Relaxed surfaces of LaLuO3 (Pnma)

Miller indices refer to the conventional cell with roughly a = 6.0 Å, b = 8.4 Å, c = 5.8 Å. A slab's termination, or an adsorbate's site, needn't be the most stable one. Unless it was free, the lattice is the bulk crystal's, which may come from another functional.

A (010) slab (8 La, 8 Lu and 24 O atoms), relaxed in r2SCAN:
40
Lattice="5.8177 0 0 0 6.0087 0 0 0 32.385" pbc="T T F"
O 3.814 0.129 7.865
La 0.061 5.792 7.954
O 1.383 4.412 9.208
O 0.976 1.191 9.41
Lu 2.875 0.074 9.787
Lu 0.04 3.007 10.074
O 4.529 4.725 10.426
O 4.123 1.721 10.604
La 5.691 0.251 11.971
O 0.72 2.745 12.019
La 3.055 3.318 12.022
O 2.17 5.699 11.975
O 4.642 4.791 13.532
O 4.033 1.831 13.614
Lu 2.876 0.005 14.068
Lu 0.003 2.993 14.128
O 1.116 1.174 14.624
O 1.758 4.196 14.655
O 3.597 0.298 16.179
La 2.837 2.711 16.183
O 5.13 3.302 16.206
La 0.072 5.715 16.202
O 1.151 1.191 17.73
O 1.792 4.178 17.761
Lu 0.033 3.01 18.317
Lu 2.906 5.997 18.257
O 4.693 4.835 18.771
O 4.084 1.787 18.853
La 5.672 0.314 20.363
O 0.739 2.695 20.41
La 3.036 3.256 20.414
O 2.189 5.749 20.366
O 4.603 4.725 21.781
O 4.198 1.721 21.959
Lu 2.869 0.002 22.311
Lu 0.033 3.078 22.598
O 1.933 4.196 22.975
O 1.526 1.408 23.177
La 2.848 2.788 24.431
O 4.912 3.133 24.52

A (100) slab (12 La, 12 Lu and 36 O atoms), relaxed in r2SCAN with the first 24 atoms held:
60
Lattice="5.8177 0 0 0 8.3725 0 0 0 33.0207" pbc="T T F"
O 1.777 0.533 13.183
O 1.777 3.653 13.183
O 4.685 4.719 13.829
O 4.685 7.84 13.829
La 0.084 2.093 14.713
O 2.211 6.279 14.706
Lu 2.909 0 15.008
Lu 2.909 4.186 15.008
O 3.607 2.093 15.31
La 5.734 6.279 15.303
O 1.132 0.533 16.188
O 1.132 3.653 16.188
O 4.041 4.719 16.833
O 4.041 7.84 16.833
La 2.825 2.093 17.718
O 0.698 6.279 17.711
Lu 0 0 18.013
Lu 0 4.186 18.013
O 5.12 2.093 18.314
La 2.993 6.279 18.307
O 1.777 0.533 19.192
O 1.777 3.653 19.192
O 4.685 4.719 19.837
O 4.685 7.84 19.837
O 5.013 4.331 8.183
O 5.013 8.227 8.183
O 2.31 6.279 8.683
La 5.741 2.093 8.825
Lu 3.072 4.289 9.077
La 0.053 6.279 9.148
Lu 3.072 8.27 9.077
O 3.444 2.093 9.18
O 1.238 0.552 10.199
O 1.238 3.635 10.199
O 3.995 4.675 10.895
O 3.995 7.884 10.895
La 2.785 2.093 11.669
O 0.707 6.279 11.654
Lu 0.028 4.197 11.979
Lu 0.028 8.362 11.979
O 5.15 2.093 12.204
La 2.982 6.279 12.338
La 0.073 2.093 20.683
O 2.241 6.279 20.817
Lu 2.936 0.01 21.041
Lu 2.936 4.176 21.041
O 3.616 2.093 21.366
La 5.694 6.279 21.351
O 1.086 0.489 22.125
O 1.086 3.697 22.125
O 4.147 4.738 22.822
O 4.147 7.821 22.822
O 0.536 6.279 23.841
Lu 0.163 0.103 23.944
La 2.962 2.093 23.873
Lu 0.163 4.083 23.944
La 2.833 6.279 24.195
O 5.219 2.093 24.338
O 2.104 0.145 24.838
O 2.104 4.041 24.838

A (121) slab (24 La, 24 Lu and 72 O atoms), relaxed in r2SCAN with the first 40 atoms held:
120
Lattice="8.3636 0 0 -0.2701 11.8311 0 0 0 32.9742" pbc="T T F"
O 1.456 5.724 13.736
O 6.864 3.354 13.901
O 5.817 9.26 13.911
O 1.755 11.343 14.033
O 4.377 1.44 14.309
La 4.028 10.556 14.821
La 8.094 10.471 14.906
Lu 2.293 1.495 15.008
Lu 6.475 1.495 15.008
O 4.257 6.712 14.954
Lu 2.158 7.411 15.008
Lu 6.34 7.411 15.008
La 4.587 4.351 15.111
O 0.06 8.11 15.062
La 0.289 4.266 15.196
O 0.21 1.55 15.707
O 2.562 3.479 15.984
O 6.864 5.562 16.106
O 5.817 11.468 16.115
O 2.861 9.098 16.281
O 5.773 2.771 16.693
O 2.817 0.401 16.859
O 1.77 6.307 16.869
O 6.072 8.389 16.991
O 0.06 10.318 17.267
La -0.019 7.603 17.778
O 0.21 3.759 17.912
La 4.047 7.518 17.863
Lu 2.293 4.458 17.966
Lu 6.475 4.458 17.966
O 4.377 5.157 18.02
Lu 2.158 10.373 17.966
Lu 6.34 10.373 17.966
La 0.54 1.398 18.069
La 4.605 1.313 18.154
O 4.257 10.428 18.665
O 6.879 0.526 18.941
O 2.817 2.609 19.063
O 1.77 8.515 19.073
O 7.178 6.145 19.239
O 1.371 11.416 8.115
O 6.088 3.532 8.167
O 1.821 5.23 8.323
O 6.186 9.501 8.273
O 4.154 7.016 8.497
La 4.162 4.623 8.903
La 8.142 4.54 9.046
Lu 2.118 1.327 9.118
Lu 2.128 7.211 9.146
O 4.309 0.87 9.172
Lu 6.323 1.667 9.168
Lu 6.088 7.574 9.194
La -0.045 10.18 9.214
La 4.275 10.379 9.249
O 0.116 2.186 9.345
O -0.075 7.397 9.494
O 2.294 9.263 10.037
O 5.911 5.61 10.23
O 6.641 11.593 10.242
O 2.921 3.156 10.375
O 5.458 8.673 10.861
O 1.835 0.397 10.983
O 2.457 6.36 11.031
O 6.07 2.513 11.078
O 0.074 4.427 11.395
La 4.027 1.576 11.92
La -0.014 1.68 11.865
Lu 2.178 4.42 12.035
O -0.066 9.618 11.955
Lu 2.014 10.317 12.016
Lu 6.224 10.388 12.045
O 4.101 11.031 12.004
Lu 6.351 4.479 12.064
La 0.272 7.266 12.11
La 4.322 7.212 12.307
O 4.266 4.58 12.751
O 6.637 6.446 13.04
O 1.788 2.593 13.161
O 2.548 8.532 13.171
O 7.174 0.209 13.335
O 1.459 11.66 19.64
O 6.085 3.337 19.803
O 6.846 9.276 19.814
O 1.997 5.423 19.934
O 4.367 7.289 20.223
La 4.312 4.657 20.668
Lu 2.41 1.481 20.929
La -0.002 4.602 20.864
Lu 2.283 7.39 20.91
Lu 6.456 7.448 20.939
O 4.533 0.837 20.97
Lu 6.62 1.552 20.958
O 0.336 2.25 21.019
La 0.284 10.188 21.109
La 4.607 10.293 21.054
O 0.196 7.442 21.579
O 6.176 5.508 21.944
O 2.563 9.356 21.896
O 6.798 11.472 21.992
O 3.176 3.195 22.113
O 5.713 8.713 22.6
O 1.993 0.276 22.732
O 2.722 6.258 22.744
O 6.34 2.605 22.937
O 0.345 4.472 23.48
O 0.154 9.682 23.629
La 4.359 1.49 23.725
La 0.315 1.688 23.76
Lu 2.546 4.295 23.78
Lu 6.506 4.658 23.829
Lu 2.31 10.202 23.806
O 4.324 10.999 23.802
La 0.491 7.328 23.928
Lu 6.516 10.542 23.856
La 4.472 7.246 24.071
O 4.48 4.853 24.478
O 2.448 2.367 24.701
O 6.813 6.638 24.651
O 2.546 8.336 24.807
O 7.263 0.452 24.859
